Computed properties of SrPtAuSn2 (P4/nmm)

The starting structure is a guess, made by putting other elements into another crystal's structure, and relaxing or resizing it with learned potentials.

How was it computed?
r2SCAN: meta-GGA DFT (our DFT code), gave the structure
PBEsol: plane-wave DFT (our DFT code), relaxed for itself
PET-OMAD-S: machine-learned potential, relaxed for itself

Computing times, on virtual CPUs of a shared AMD EPYC server
Method | k-points | One run
r2SCAN (our DFT code) | 7×7×3 | 71 s on 1 CPU
r2SCAN (VASP) | 7×7×3 | not given
PBEsol (our DFT code) | 7×7×3 | 28 s on 1 CPU
r2SCAN+rVV10 (VASP) | 7×7×3 | not given
TASK (VASP) | 7×7×3 | not given
HSE06 (our DFT code) | 7×7×3 | 76 s on 8 CPUs
PET-OMAD-S | n/a | under 1 s on 1 CPU
One run is the wall time to compute the 10-atom cell from scratch, at fixed geometry with those k-points, plus any analysis of its bands, orbitals and charges, which differs between methods.

The density of states is a broadened average over interpolated bands, and can be 20% or more from the value at the Fermi level itself.

Where are the atoms?
The crystal is tetragonal (P4/nmm). Its primitive cell in extended XYZ format, in Å:
10
Lattice="4.7194 0 0 0 4.7194 0 0 0 10.7774" pbc="T T T"
Sr 2.36 0 2.647
Sr 0 2.36 8.13
Sn 0 0 5.389
Sn 2.36 2.36 5.389
Sn 2.36 0 9.312
Sn 0 2.36 1.465
Pt 2.36 0 6.68
Pt 0 2.36 4.098
Au 0 0 0
Au 2.36 2.36 0

What does the calculation predict?
Method | Formation energy (eV/atom) | Volume per atom (Å³) | Density of states at E_F (states/eV per atom) | Highest phonon at Γ (cm⁻¹)
r2SCAN | −0.751 | 24.00 | 0.36 | n/a
PBEsol | −0.721 | 23.51 | 0.39 | 187
PET-OMAD-S | −0.711 | 23.46 | n/a | 192

It has no band gap in r2SCAN. It has none in HSE06 either. With 10×10×4 k-points in place of 7×7×3, r2SCAN gives a density of states at E_F of 0.40 states/eV per atom.

What is known of its stability?
At 0 K, PBEsol finds a vibration that is very soft or unstable.